Relaxed surfaces of Zr2Ni3 (Fdd2)

Miller indices refer to the conventional cell with roughly a = 8.6 Å, b = 12.5 Å, c = 5.7 Å. A slab's termination, or an adsorbate's site, needn't be the most stable one. Unless it was free, the lattice is the bulk crystal's, which may come from another functional.

A (111) slab (12 Ni and 8 Zr atoms), relaxed in r2SCAN with the first 10 atoms held:
20
Lattice="5.1058 0 0 -1.6165 6.6399 0 0 0 22.5182" pbc="T T F"
Ni 2.941 2.691 9.74
Ni -0.449 4.552 9.89
Ni 1.822 0.517 10.41
Zr 2.078 5.148 10.437
Ni 4.375 0.966 10.583
Zr 1.142 2.443 11.944
Ni 3.72 3.253 11.936
Zr -0.444 5.574 12.439
Zr 3.725 0.789 13.149
Ni 2.004 4.737 13.067
Zr 3.144 4.324 7.558
Ni 0.655 4.98 7.825
Zr 3.162 0.641 8.049
Ni -1.193 6.494 8.595
Zr 0.566 2.557 8.793
Ni 1.073 1.013 14.222
Ni 2.6 2.879 14.259
Ni 3.418 5.567 14.749
Zr -0.048 3.353 14.751
Ni 0.803 5.76 14.803

A (111) slab (12 Ni and 8 Zr atoms), relaxed in r2SCAN with the first 10 atoms held:
20
Lattice="5.1058 0 0 -1.6165 6.6399 0 0 0 22.5182" pbc="T T F"
Zr 3.144 4.324 6.308
Ni 0.655 4.98 6.575
Zr 3.162 0.641 6.799
Ni -1.193 6.494 7.345
Zr 0.566 2.557 7.543
Ni 2.941 2.691 8.49
Ni -0.449 4.552 8.64
Ni 1.822 0.517 9.16
Zr 2.078 5.148 9.187
Ni 4.375 0.966 9.333
Zr 1.204 2.423 10.715
Ni 3.8 3.21 10.687
Zr -0.455 5.565 11.246
Ni 2.017 4.763 11.752
Zr 3.745 0.806 12.009
Ni 1.122 1.003 13.025
Ni 2.622 2.956 13.025
Zr -0.009 3.325 13.54
Ni 3.426 5.536 13.518
Ni 0.831 5.703 13.571

A (111) slab (12 Ni and 8 Zr atoms), relaxed in r2SCAN with the first 10 atoms held:
20
Lattice="5.1058 0 0 -1.6165 6.6399 0 0 0 22.5182" pbc="T T F"
Zr -0.048 3.353 6.517
Ni 3.418 5.567 6.519
Ni 0.803 5.76 6.465
Ni 1.073 1.013 7.047
Ni 2.6 2.879 7.009
Zr 3.725 0.789 8.119
Ni 2.004 4.737 8.201
Zr -0.444 5.574 8.829
Zr 1.142 2.443 9.324
Ni 3.72 3.253 9.333
Ni 4.364 1.005 10.689
Ni 1.822 0.513 10.928
Zr 2.069 5.183 10.852
Ni -0.517 4.563 11.3
Ni 2.975 2.703 11.638
Zr 0.556 2.589 12.478
Ni -1.23 6.511 12.678
Zr 3.15 0.664 13.268
Ni 0.617 5.012 13.377
Zr 3.123 4.355 13.726

A (111) slab with H added as an adsorbate (1 H, 12 Ni and 8 Zr atoms), relaxed in r2SCAN with the first 10 atoms held:
21
Lattice="5.1058 0 0 -1.6165 6.6399 0 0 0 22.5182" pbc="T T F"
Zr -0.048 3.353 6.517
Ni 3.418 5.567 6.519
Ni 0.803 5.76 6.465
Ni 1.073 1.013 7.047
Ni 2.6 2.879 7.009
Zr 3.725 0.789 8.119
Ni 2.004 4.737 8.201
Zr -0.444 5.574 8.829
Zr 1.142 2.443 9.324
Ni 3.72 3.253 9.333
Ni 4.392 1.008 10.691
Ni 1.85 0.504 10.927
Zr 2.083 5.188 10.861
Ni -0.482 4.49 11.28
Ni 2.962 2.695 11.578
Zr 0.542 2.522 12.58
Ni -1.214 6.455 12.646
Zr 3.189 0.755 13.298
Ni 0.699 5.036 13.286
Zr 3.182 4.241 13.696
H 4.197 2.405 14.23

A (111) slab with H added as an adsorbate (1 H, 12 Ni and 8 Zr atoms), relaxed in r2SCAN with the first 10 atoms held:
21
Lattice="5.1058 0 0 -1.6165 6.6399 0 0 0 22.5182" pbc="T T F"
Zr -0.048 3.353 6.517
Ni 3.418 5.567 6.519
Ni 0.803 5.76 6.465
Ni 1.073 1.013 7.047
Ni 2.6 2.879 7.009
Zr 3.725 0.789 8.119
Ni 2.004 4.737 8.201
Zr -0.444 5.574 8.829
Zr 1.142 2.443 9.324
Ni 3.72 3.253 9.333
Ni 4.387 0.987 10.69
Ni 1.849 0.5 10.931
Zr 2.069 5.183 10.883
Ni -0.528 4.555 11.301
Ni 2.983 2.681 11.602
Zr 0.562 2.551 12.454
Ni -1.211 6.5 12.706
Ni 0.654 5.013 13.326
Zr 3.171 0.751 13.365
Zr 3.132 4.206 13.741
H 3.223 2.347 14.672
